Relaxed structures from a DFT study of these cases:
- tetrakis(ethylmethylamido)hafnium adsorbed on a full inhibitor layer of trimethoxy(propyl)silane (bound by Si(nPr)(OMe)3 → SiC5H13O2* + CH2O* + ½ H2; 2.0 per nm²) on bare W(110)
- the reaction Hf(NEtMe)4 → C12H31HfN4* + H* (by C-H scission; Hf(NEtMe)4 = tetrakis(ethylmethylamido)hafnium) at a full inhibitor layer of trimethoxy(propyl)silane (bound by Si(nPr)(OMe)3 → SiC5H13O2* + CH2O* + ½ H2; 2.0 per nm²) on bare W(110)
- the reaction [CH2O]* + Hf(NEtMe)4 → NEtMe* + [CH2O]Hf(NEtMe)3* (Hf(NEtMe)4 = tetrakis(ethylmethylamido)hafnium) at a full inhibitor layer of trimethoxy(propyl)silane (bound by Si(nPr)(OMe)3 → SiC5H13O2* + CH2O* + ½ H2; 2.0 per nm²) on bare W(110)
- the reaction Hf(NEtMe)4 → Hf(NEtMe)3* + NEtMe* (Hf(NEtMe)4 = tetrakis(ethylmethylamido)hafnium) at a full inhibitor layer of trimethoxy(propyl)silane (bound by Si(nPr)(OMe)3 → SiC5H13O2* + CH2O* + ½ H2; 2.0 per nm²) on bare W(110)
- tetrakis(ethylmethylamido)hafnium adsorbed on a full inhibitor layer of trimethoxy(propyl)silane (bound by Si(nPr)(OMe)3 → SiC5H13O2* + CH2O* + ½ H2; 2.0 per nm²), less one molecule per cell, on bare W(110)
- the reaction Hf(NEtMe)4 → C12H31HfN4* + H* (by C-H scission; Hf(NEtMe)4 = tetrakis(ethylmethylamido)hafnium) at a full inhibitor layer of trimethoxy(propyl)silane (bound by Si(nPr)(OMe)3 → SiC5H13O2* + CH2O* + ½ H2; 2.0 per nm²), less one molecule per cell, on bare W(110)

They can include metastable forms and reference structures, such as a clean host or a free molecule. Learned potentials proposed many of the starting structures, and made any amorphous part.

A slab (C30H77HfN4O9Si3W84), relaxed in r2SCAN+rVV10 with the first 42 atoms held:
208
Lattice="12.9382 0 0 -5.9863 11.47 0 0 0 32.5" pbc="T T F"
W 3.862 0.273 6
W 11.586 0.819 6
W 6.373 1.365 6
W 1.159 1.912 6
W 8.883 2.458 6
W 3.669 3.004 6
W -1.545 3.55 6
W 6.179 4.096 6
W 0.965 4.643 6
W 8.69 5.189 6
W 3.476 5.735 6
W -1.738 6.281 6
W 5.986 6.827 6
W 0.772 7.374 6
W 8.497 7.92 6
W 3.283 8.466 6
W -1.931 9.012 6
W 5.793 9.558 6
W 0.579 10.104 6
W -4.635 10.651 6
W 3.09 11.197 6
W 0 0 8.235
W 7.724 0.546 8.235
W 2.51 1.092 8.235
W 10.235 1.639 8.235
W 5.021 2.185 8.235
W -0.193 2.731 8.235
W 7.531 3.277 8.235
W 2.317 3.823 8.235
W 10.042 4.37 8.235
W 4.828 4.916 8.235
W -0.386 5.462 8.235
W 7.338 6.008 8.235
W 2.124 6.554 8.235
W -3.09 7.101 8.235
W 4.635 7.647 8.235
W -0.579 8.193 8.235
W 7.145 8.739 8.235
W 1.931 9.285 8.235
W -3.283 9.832 8.235
W 4.441 10.378 8.235
W -0.772 10.924 8.235
W 0.95 4.64 10.443
W -4.624 10.656 10.407
W 3.873 0.276 10.486
W 11.593 0.814 10.461
W 6.369 1.361 10.481
W 1.155 1.925 10.49
W 8.873 2.469 10.473
W 3.662 2.978 10.479
W -1.55 3.527 10.498
W 6.173 4.098 10.48
W 8.696 5.187 10.491
W 3.481 5.728 10.468
W -1.736 6.274 10.478
W 5.979 6.831 10.456
W 0.793 7.378 10.457
W 8.501 7.901 10.475
W 3.294 8.492 10.493
W -1.916 8.997 10.468
W 5.784 9.559 10.464
W 0.579 10.102 10.492
W 3.084 11.211 10.493
W 7.718 0.513 12.63
W 7.48 3.283 12.649
W 4.817 4.922 12.584
W -0.382 5.436 12.623
W 2.121 6.546 12.576
W 7.151 8.733 12.604
W -3.335 9.828 12.569
W 6.956 11.405 12.572
W 2.465 1.04 12.703
W 10.187 1.629 12.733
W 5 2.146 12.7
W -0.211 2.74 12.692
W 2.316 3.799 12.733
W 10.088 4.414 12.658
W 7.354 6.028 12.707
W -3.057 7.172 12.722
W 4.604 7.612 12.692
W -0.561 8.155 12.652
W 1.969 9.296 12.717
W -0.74 10.898 12.677
W 4.45 10.401 12.8
H 1.359 5.228 13.728
O 11.668 1.876 14.332
C -2.309 8.828 14.337
O -0.985 9.385 14.297
C 11.726 0.448 14.393
O 8.526 6.567 14.416
H -0.094 0.19 14.546
C 7.404 7.402 14.475
H 7.673 8.495 14.642
H -3.005 9.723 14.566
Si 9.163 2.679 14.808
O 4.794 2.35 14.911
Si 3.093 2.779 14.855
O 7.541 3.223 14.881
O 9.939 4.211 14.908
O 4.419 7.638 14.927
Si 3.808 9.255 14.929
O 2.502 1.142 14.962
O 2.11 9.065 14.998
H 6.316 4.81 15.224
H -2.425 8.176 15.206
H 11.277 0.105 15.321
H 6.707 7.096 15.258
H -1.023 4.168 15.518
H 2.902 6.353 15.55
H 4.828 0.378 15.566
H 4.538 5.7 15.554
H 0.767 7.631 15.627
H 6.361 1.271 15.664
H -1.883 5.71 15.724
H -4.4 10.929 15.668
C 5.281 1.347 15.801
C 7.041 4.214 15.782
C -1.974 4.624 15.803
C 3.949 6.594 15.765
C 1.979 0.405 16.048
C 1.249 8.54 16.004
H 1.151 4.724 16.125
H 7.851 4.863 16.122
H 0.479 9.28 16.217
H 6.399 9.835 16.155
H 9.052 0.827 16.326
H 1.166 0.95 16.541
C 9.432 1.842 16.484
H 0.65 3.114 16.546
H 10.514 1.738 16.629
C 2.783 3.415 16.621
H 6.548 3.724 16.624
C 4.302 9.74 16.701
H 2.761 0.191 16.785
H 5.05 1.63 16.835
C 1.354 3.907 16.827
H 3.496 4.216 16.848
H -2.235 4.34 16.828
H 4.066 6.882 16.817
H 1.817 8.312 16.908
H 4.058 10.789 16.88
H -3.376 7.053 16.975
H 8.126 8.074 17.04
C 5.785 9.503 17.001
H 5.965 8.427 17.082
H -3.221 8.817 17.14
H 3 2.61 17.337
H 3.694 9.18 17.424
H -1.205 10.456 17.387
C -3.805 7.948 17.45
H 7.704 2.311 17.687
C 8.792 2.397 17.761
H 8.999 3.467 17.877
H 6.911 6.358 17.981
C 1.062 4.362 18.25
H 6.133 11.286 18.18
H -0.961 8.964 18.295
C 6.252 10.202 18.271
H 0.02 4.67 18.365
C -0.958 10.06 18.382
H 1.693 5.213 18.526
H 7.303 9.992 18.493
H 3.67 0.916 18.591
H 0.077 10.343 18.614
H 9.05 0.586 18.929
N -3.798 7.84 18.892
C 9.265 1.656 19.008
H 1.255 3.559 18.968
H 9.084 5.742 19.028
H 10.346 1.762 19.137
C 7.053 6.454 19.06
H 5.658 9.883 19.133
H 6.067 1.018 19.327
H -1.354 6.381 19.326
C 8.53 6.62 19.402
H 6.472 7.314 19.402
N -1.911 10.494 19.393
C 3.969 0.463 19.547
H 6.653 5.551 19.526
H 8.779 2.033 19.912
C 5.244 1.148 20.032
H 5.074 2.222 20.142
H 3.154 0.669 20.249
C -0.831 6.646 20.236
Hf -2.837 8.935 20.275
H 0.035 6.07 20.545
H 8.649 6.602 20.499
H 6.842 11.242 20.946
H 5.56 0.749 20.999
N -1.292 7.657 20.99
H 1.358 8.322 21.135
H 7.086 8.756 21.301
H 0.399 9.78 21.402
N -4.035 9.637 21.744
C 0.711 8.834 21.849
C 6.686 10.774 21.92
C 7.487 9.478 22.02
H 5.62 10.571 22.035
C -0.503 7.971 22.179
H -2.261 10.528 22.445
H 0.019 0.017 22.695
H 2.289 0.024 22.739
H -0.184 7.034 22.653
C -3.328 10.462 22.707
H 1.289 9.048 22.75
H -1.145 8.486 22.899
H 7.346 9.04 23.021
H -3.386 10.049 23.726

A slab (C30H77HfN4O9Si3W84, net moment 0.8 μB), relaxed in r2SCAN+rVV10 with the first 42 atoms held:
208
Lattice="12.9382 0 0 -5.9863 11.47 0 0 0 32.5" pbc="T T F"
W 3.862 0.273 6
W 11.586 0.819 6
W 6.373 1.365 6
W 1.159 1.912 6
W 8.883 2.458 6
W 3.669 3.004 6
W -1.545 3.55 6
W 6.179 4.096 6
W 0.965 4.643 6
W 8.69 5.189 6
W 3.476 5.735 6
W -1.738 6.281 6
W 5.986 6.827 6
W 0.772 7.374 6
W 8.497 7.92 6
W 3.283 8.466 6
W -1.931 9.012 6
W 5.793 9.558 6
W 0.579 10.104 6
W -4.635 10.651 6
W 3.09 11.197 6
W 0 0 8.235
W 7.724 0.546 8.235
W 2.51 1.092 8.235
W 10.235 1.639 8.235
W 5.021 2.185 8.235
W -0.193 2.731 8.235
W 7.531 3.277 8.235
W 2.317 3.823 8.235
W 10.042 4.37 8.235
W 4.828 4.916 8.235
W -0.386 5.462 8.235
W 7.338 6.008 8.235
W 2.124 6.554 8.235
W -3.09 7.101 8.235
W 4.635 7.647 8.235
W -0.579 8.193 8.235
W 7.145 8.739 8.235
W 1.931 9.285 8.235
W -3.283 9.832 8.235
W 4.441 10.378 8.235
W -0.772 10.924 8.235
W 0.95 4.64 10.448
W -4.625 10.657 10.406
W 3.877 0.278 10.485
W 11.594 0.817 10.457
W 6.373 1.363 10.481
W 1.155 1.925 10.488
W 8.875 2.472 10.476
W 3.662 2.981 10.483
W -1.548 3.531 10.498
W 6.172 4.097 10.483
W 8.691 5.189 10.488
W 3.48 5.726 10.47
W -1.737 6.278 10.475
W 5.974 6.83 10.458
W 0.792 7.375 10.463
W 8.498 7.903 10.472
W 3.292 8.49 10.496
W -1.916 9.002 10.463
W 5.781 9.559 10.459
W 0.581 10.101 10.496
W 3.085 11.213 10.492
W 7.724 0.517 12.63
W 4.802 4.92 12.596
W -0.366 5.432 12.626
W 2.127 6.538 12.592
W 7.143 8.736 12.598
W -3.33 9.828 12.557
W 6.963 11.413 12.563
W 2.477 1.038 12.705
W 10.199 1.644 12.738
W 5.009 2.147 12.706
W -0.189 2.759 12.699
W 7.485 3.282 12.659
W 2.318 3.79 12.715
W 10.087 4.429 12.653
W 7.342 6.024 12.704
W -3.08 7.177 12.714
W 4.596 7.618 12.694
W -0.569 8.164 12.662
W 1.986 9.319 12.723
W -0.742 10.894 12.675
W 4.466 10.422 12.784
H 0.461 6.756 13.742
O 11.685 1.89 14.328
C -2.352 8.845 14.344
O -1.023 9.388 14.311
C 11.698 0.456 14.375
O 8.512 6.566 14.405
H 12.81 0.169 14.511
C 7.39 7.404 14.472
H 7.665 8.493 14.642
H -3.041 9.738 14.582
Si 9.218 2.726 14.825
O 4.797 2.376 14.926
Si 3.085 2.758 14.858
O 7.579 3.218 14.897
O 9.963 4.274 14.884
O 4.401 7.631 14.924
Si 3.843 9.259 14.894
O 2.595 1.075 14.973
O 2.117 9.093 15.049
H -2.469 8.176 15.203
H 11.272 0.129 15.319
H 6.26 4.725 15.277
H 6.697 7.095 15.256
H 6.362 1.171 15.425
H 4.339 5.673 15.503
H -1.835 5.81 15.598
H 0.438 10.111 15.634
H -4.494 10.963 15.648
H 1.922 11.088 15.619
H -1.048 4.213 15.655
H 2.799 6.533 15.66
H 4.764 0.481 15.791
C 5.366 1.395 15.8
C 7.061 4.2 15.8
C -1.992 4.749 15.8
C 3.884 6.626 15.783
C 1.498 10.105 15.86
C 1.771 0.5 15.97
H 6.43 9.83 16.035
H 0.858 1.085 16.128
H 7.843 4.912 16.068
H 0.174 7.763 16.102
H 9.392 0.909 16.413
C 9.611 1.973 16.518
H 10.701 2.036 16.631
H 1.495 3.199 16.59
C 2.58 3.383 16.587
H 2.663 4.472 16.58
H 6.665 3.704 16.687
C 4.357 9.742 16.664
H 5.431 1.796 16.814
H -2.351 4.621 16.827
H 0.712 5.733 16.829
H 8.775 6.761 16.791
H 4.127 6.876 16.821
H 2.317 0.431 16.915
C -0.497 7.897 16.945
C 5.854 9.572 16.931
H 1.658 9.876 16.918
H 4.065 10.768 16.891
H -1.103 8.792 17.004
H 6.068 8.514 17.113
H -3.122 8.039 17.395
H 3.779 9.122 17.364
C 8.93 7.437 17.641
H 3.552 1.787 17.717
H 7.858 2.269 17.746
H 8.084 8.136 17.685
C 8.934 2.466 17.799
H 12.12 0.007 17.917
C 3.209 2.812 17.869
H 9.037 3.552 17.91
C 0.486 5.962 17.879
N -0.569 6.973 17.929
H 4.112 3.385 18.114
C 6.342 10.419 18.102
H 2.03 7.427 18.192
H 0.132 5.03 18.332
H 7.419 10.317 18.26
H 7.575 5.36 18.466
H 2.572 5.766 18.484
C 1.735 6.457 18.599
H 1.375 2.201 18.843
N 9.104 6.726 18.903
H 9.394 0.688 18.953
C 9.505 1.773 19.033
H 5.834 10.143 19.03
H -2.752 10.814 19.033
H 10.574 1.981 19.134
C 2.26 2.807 19.064
H 1.915 3.813 19.308
C 7.9 6.025 19.283
H -0.377 10.467 19.301
H 7.081 6.752 19.418
Hf -1.941 7.128 19.514
H -3.876 9.553 19.547
H 1.534 6.579 19.668
C -2.964 10.083 19.834
H -1.716 4.389 19.908
N -1.888 9.111 19.906
H 9.009 2.095 19.952
H 2.736 2.39 19.955
H 0.207 8.94 19.966
C -0.572 9.704 20.072
H 8.836 4.439 20.401
C 8.084 5.215 20.549
H -0.112 4.265 20.623
C -1.141 4.609 20.825
H 7.151 4.729 20.839
H 1.909 0.035 21.023
N -1.155 6.051 21.038
H -0.434 10.174 21.054
C -3.221 10.835 21.136
H 8.411 5.851 21.376
H -2.363 11.443 21.429
H 11.172 2.729 21.69
H -3.436 10.133 21.944
C -1.715 3.783 21.972
H 10.22 4.122 22.235
H 0.621 6.069 22.184
C -0.4 6.48 22.196
H -0.326 7.569 22.211
H -1.086 3.857 22.86
H -0.865 6.172 23.141

A slab (C30H77HfN4O9Si3W84), relaxed in r2SCAN+rVV10 with the first 42 atoms held:
208
Lattice="12.9382 0 0 -5.9863 11.47 0 0 0 32.5" pbc="T T F"
W 3.862 0.273 6
W 11.586 0.819 6
W 6.373 1.365 6
W 1.159 1.912 6
W 8.883 2.458 6
W 3.669 3.004 6
W -1.545 3.55 6
W 6.179 4.096 6
W 0.965 4.643 6
W 8.69 5.189 6
W 3.476 5.735 6
W -1.738 6.281 6
W 5.986 6.827 6
W 0.772 7.374 6
W 8.497 7.92 6
W 3.283 8.466 6
W -1.931 9.012 6
W 5.793 9.558 6
W 0.579 10.104 6
W -4.635 10.651 6
W 3.09 11.197 6
W 0 0 8.235
W 7.724 0.546 8.235
W 2.51 1.092 8.235
W 10.235 1.639 8.235
W 5.021 2.185 8.235
W -0.193 2.731 8.235
W 7.531 3.277 8.235
W 2.317 3.823 8.235
W 10.042 4.37 8.235
W 4.828 4.916 8.235
W -0.386 5.462 8.235
W 7.338 6.008 8.235
W 2.124 6.554 8.235
W -3.09 7.101 8.235
W 4.635 7.647 8.235
W -0.579 8.193 8.235
W 7.145 8.739 8.235
W 1.931 9.285 8.235
W -3.283 9.832 8.235
W 4.441 10.378 8.235
W -0.772 10.924 8.235
W 0.95 4.654 10.449
W 6 6.81 10.409
W 5.773 9.56 10.447
W -4.612 10.65 10.423
W 3.856 0.298 10.457
W 11.595 0.804 10.457
W 6.374 1.358 10.495
W 1.15 1.923 10.49
W 8.862 2.461 10.466
W 3.673 2.996 10.473
W -1.556 3.524 10.494
W 6.174 4.095 10.48
W 8.706 5.185 10.492
W 3.469 5.729 10.483
W -1.73 6.302 10.492
W 0.789 7.379 10.5
W 8.507 7.903 10.461
W 3.262 8.473 10.481
W -1.91 9.011 10.501
W 0.586 10.09 10.479
W 3.092 11.203 10.495
W 7.722 0.568 12.645
W 10.108 4.387 12.64
W 4.803 4.954 12.625
W -0.365 5.394 12.591
W 4.633 7.646 12.568
W 7.163 8.742 12.567
W -3.299 9.832 12.551
W 6.977 11.395 12.557
W 2.481 1.061 12.695
W 10.182 1.627 12.714
W 5.005 2.235 12.689
W -0.198 2.717 12.696
W 7.516 3.284 12.685
W 2.303 3.82 12.67
W 7.32 6 12.653
W 1.961 9.293 12.678
W 4.46 10.415 12.72
W 2.14 6.501 12.761
W -3.081 7.111 12.799
W -0.647 8.252 12.808
W -0.742 10.97 12.77
H 0.315 6.676 13.712
H 0.8 8.563 13.948
C 11.654 0.222 14.333
O 11.66 1.672 14.291
O 8.421 6.563 14.377
C 7.27 7.355 14.403
N -2.111 7.988 14.547
H -2.818 10.069 14.458
H 7.464 8.465 14.581
H 6.745 11.384 14.566
C -0.54 10.78 14.666
Si 3.031 2.915 14.837
Si 3.809 7.917 14.831
O 3.002 9.472 14.785
O 4.76 2.657 14.878
Si 9.287 2.654 14.861
O 7.701 3.289 14.947
O 2.63 1.203 14.969
O 2.495 6.807 14.987
C -2.882 9.109 15.051
O 10.212 4.062 15.15
H -0.672 4.286 15.178
H 6.574 7.021 15.172
H 5.145 11.342 15.225
H -3.904 8.848 15.311
H -1.15 6.361 15.403
H 6.248 4.593 15.533
H 6.225 1.425 15.6
H 1.803 10.909 15.591
H -4.569 11.175 15.643
C -1.72 7.219 15.743
H 7.908 5.16 15.815
C 1.668 0.735 15.9
H 0.755 1.343 15.873
C -1.489 4.024 15.864
C 7.248 4.3 15.855
H 1.057 5.683 15.891
H 0.74 7.429 15.867
C 2.275 9.979 15.901
O -0.533 10.59 15.915
C 5.346 1.952 15.959
C 1.508 6.671 15.994
H -2.416 9.503 15.967
H 9.18 0.624 16.131
H 1.495 9.275 16.188
H 4.611 1.236 16.346
H -1.28 3.031 16.254
H 9.552 5.944 16.27
H -1.039 7.869 16.317
C 9.536 1.606 16.425
H 3.57 5.411 16.487
H 10.612 1.474 16.573
C 4.515 7.919 16.605
H 6.373 9.034 16.559
H 5.615 2.649 16.744
C 2.723 3.445 16.655
H -1.528 4.729 16.693
C -2.83 6.771 16.693
H 2.952 10.152 16.74
H 1.669 3.739 16.753
H 5.053 6.976 16.759
H 4.966 10.04 16.768
H 2.092 0.755 16.908
H 7.22 3.896 16.868
H -3.534 7.566 16.932
H 1.961 6.765 16.98
C 5.4 9.079 17.063
H 4.663 4.249 17.159
C 3.618 4.567 17.173
H 2.837 2.573 17.312
H 3.657 7.862 17.29
H -3.784 9.566 17.294
H 7.808 2.056 17.641
H -2.385 6.448 17.636
C 8.891 1.971 17.763
H 9.328 4.106 17.791
Hf -0.86 10.666 17.979
H -0.28 6.359 18.277
C -3.916 9.961 18.295
H -4.8 10.613 18.271
C 9.449 3.225 18.424
H 9.034 1.128 18.451
H 1.869 9.681 18.518
H 4.512 2.076 18.576
H 10.518 3.115 18.626
C 3.265 5.004 18.59
H 1.731 7.934 18.627
C 5.589 9.069 18.578
H 2.216 5.306 18.653
N -2.75 10.705 18.739
N -0.098 9.002 18.84
H 6.116 2.763 18.886
H 3.882 5.843 18.926
H 6.093 8.154 18.902
H 6.174 9.921 18.929
C 1.335 8.874 19.027
H -4.152 9.118 18.956
N 5.988 0.653 19.112
H 4.618 9.103 19.081
C 5.405 1.984 19.197
H 3.402 4.182 19.299
C -0.388 6.562 19.345
H -1.903 8.096 19.326
H 8.95 3.426 19.377
C -0.847 7.997 19.589
H 2.061 0.653 19.751
H -1.121 5.863 19.754
H 0.568 6.355 19.828
H 1.769 11.244 19.845
C -3.084 11.441 19.963
H 1.605 8.92 20.093
C 6.988 0.478 20.167
H 3.75 0.588 20.25
H 5.101 2.221 20.226
H 7.509 1.432 20.323
H -0.771 8.206 20.67
H -4.369 9.991 20.977
C -3.45 10.552 21.148
H -0.063 10.484 21.342
H -2.647 9.84 21.355
C 0.401 11.463 21.482
H 5.621 0.678 21.852
H -3.6 11.166 22.038
H 1.17 11.375 22.253

A slab (C24H62HfN4O6Si2W84), relaxed in r2SCAN+rVV10 with the first 42 atoms held:
183
Lattice="12.9382 0 0 -5.9863 11.47 0 0 0 30" pbc="T T F"
W 3.862 0.273 6
W 11.586 0.819 6
W 6.373 1.365 6
W 1.159 1.912 6
W 8.883 2.458 6
W 3.669 3.004 6
W -1.545 3.55 6
W 6.179 4.096 6
W 0.965 4.643 6
W 8.69 5.189 6
W 3.476 5.735 6
W -1.738 6.281 6
W 5.986 6.827 6
W 0.772 7.374 6
W 8.497 7.92 6
W 3.283 8.466 6
W -1.931 9.012 6
W 5.793 9.558 6
W 0.579 10.104 6
W -4.635 10.651 6
W 3.09 11.197 6
W 0 0 8.235
W 7.724 0.546 8.235
W 2.51 1.092 8.235
W 10.235 1.639 8.235
W 5.021 2.185 8.235
W -0.193 2.731 8.235
W 7.531 3.277 8.235
W 2.317 3.823 8.235
W 10.042 4.37 8.235
W 4.828 4.916 8.235
W -0.386 5.462 8.235
W 7.338 6.008 8.235
W 2.124 6.554 8.235
W -3.09 7.101 8.235
W 4.635 7.647 8.235
W -0.579 8.193 8.235
W 7.145 8.739 8.235
W 1.931 9.285 8.235
W -3.283 9.832 8.235
W 4.441 10.378 8.235
W -0.772 10.924 8.235
W 6.009 6.815 10.448
W 3.864 0.28 10.499
W 11.574 0.814 10.468
W 6.371 1.357 10.474
W 1.154 1.929 10.472
W 8.879 2.451 10.462
W 3.678 2.993 10.484
W -1.546 3.543 10.469
W 6.182 4.099 10.494
W 0.965 4.665 10.45
W 8.706 5.195 10.489
W 3.487 5.728 10.487
W -1.738 6.29 10.464
W 0.804 7.375 10.453
W 8.495 7.912 10.491
W 3.268 8.456 10.477
W -1.941 9.01 10.474
W 5.784 9.553 10.465
W 0.561 10.108 10.476
W -4.649 10.659 10.456
W 3.082 11.184 10.473
W 7.718 0.555 12.609
W 10.228 1.598 12.637
W -0.191 2.721 12.61
W 7.556 3.259 12.619
W 10.084 4.357 12.592
W -0.366 5.437 12.596
W 4.596 7.662 12.645
W -0.547 8.138 12.597
W 7.175 8.756 12.65
W 4.461 10.381 12.635
W 6.931 11.459 12.608
W 2.438 1.092 12.7
W 5.029 2.171 12.732
W 2.339 3.83 12.688
W 4.829 4.93 12.652
W 7.357 6.003 12.736
W 2.123 6.516 12.746
W -3.049 7.164 12.74
W 1.914 9.316 12.683
W -3.322 9.834 12.657
W -0.797 10.934 12.67
C -1.945 8.578 14.345
O -2.056 10.023 14.299
O 8.559 6.552 14.418
C 7.423 7.368 14.512
H -0.829 8.377 14.58
H 7.691 8.466 14.671
Si 3.056 2.777 14.84
H 10.218 4.309 14.831
Si 3.487 7.958 14.837
O 2.357 9.292 14.828
O 2.509 1.1 14.901
O 4.748 2.336 14.915
O 2.294 6.702 14.965
H 10.205 2.552 15.143
H 7.786 4.223 15.132
H -2.455 8.181 15.224
H 6.755 7.045 15.312
H -0.509 3.654 15.428
H 0.519 1.104 15.52
H -4.631 11.003 15.52
H 6.266 1.18 15.648
H 7.867 2.503 15.556
C 1.47 0.597 15.736
C 10.303 3.532 15.656
H 0.603 5.808 15.678
H 2.24 11.13 15.744
H 4.643 0.468 15.829
H 0.6 7.583 15.795
H 5.856 9.394 15.848
H 0.75 10.149 15.777
C 5.225 1.391 15.884
C 1.216 6.684 15.895
C 1.839 10.116 15.866
C 7.946 3.519 15.973
C -1.243 3.647 16.243
H 3.561 5.327 16.364
C 4.29 8.082 16.545
C 2.734 3.359 16.614
N 9.237 3.731 16.587
H 1.685 3.667 16.698
H 7.135 3.673 16.689
H 4.897 7.176 16.666
C 5.184 9.315 16.71
H 4.577 10.229 16.676
H 1.739 0.737 16.787
H -1.114 4.579 16.805
H 2.127 9.717 16.841
H 5.149 1.833 16.882
H -1.015 2.81 16.904
H -1.956 6.605 16.92
H 1.614 6.619 16.911
H 4.695 4.177 17.016
C 3.647 4.498 17.069
H -2.755 8.997 17.206
H 2.853 2.505 17.295
H -4.053 7.795 17.294
H 3.543 8.043 17.351
C -3.151 8.161 17.79
C -2.124 7.035 17.914
H 10.041 1.204 17.952
H 6.609 8.38 18.043
C 5.996 9.284 17.999
H 6.666 10.145 18.077
H 7.653 1.677 18.245
H -1.157 7.452 18.245
H 11.753 1.043 18.326
C 3.327 4.969 18.484
Hf 9.576 4.133 18.557
H 2.277 5.263 18.567
C 10.774 1.298 18.76
H 6.204 5.635 18.807
H 3.94 5.823 18.779
N -2.532 5.972 18.816
H -3.435 8.556 18.768
H 5.345 9.284 18.877
H 5.85 3.26 18.972
H 0.242 3.937 19.144
H 0.551 2.199 19.151
H 3.492 4.17 19.212
C 7.353 1.756 19.296
N 10.741 2.63 19.332
N 7.681 4.205 19.321
H 7.742 6.311 19.357
H 10.545 0.524 19.508
H 6.626 0.966 19.493
C 7.035 5.493 19.513
C 6.757 3.122 19.587
C 0.23 3.041 19.769
H 8.234 1.575 19.915
C -2.44 6.334 20.219
C -1.169 2.824 20.343
H 6.619 5.594 20.528
H -1.401 6.504 20.537
H -3.021 7.232 20.469
H 0.967 3.168 20.565
H 6.412 3.159 20.634
H -2.845 5.53 20.852
H 11.78 1.964 21.032
H -1.43 3.695 20.956
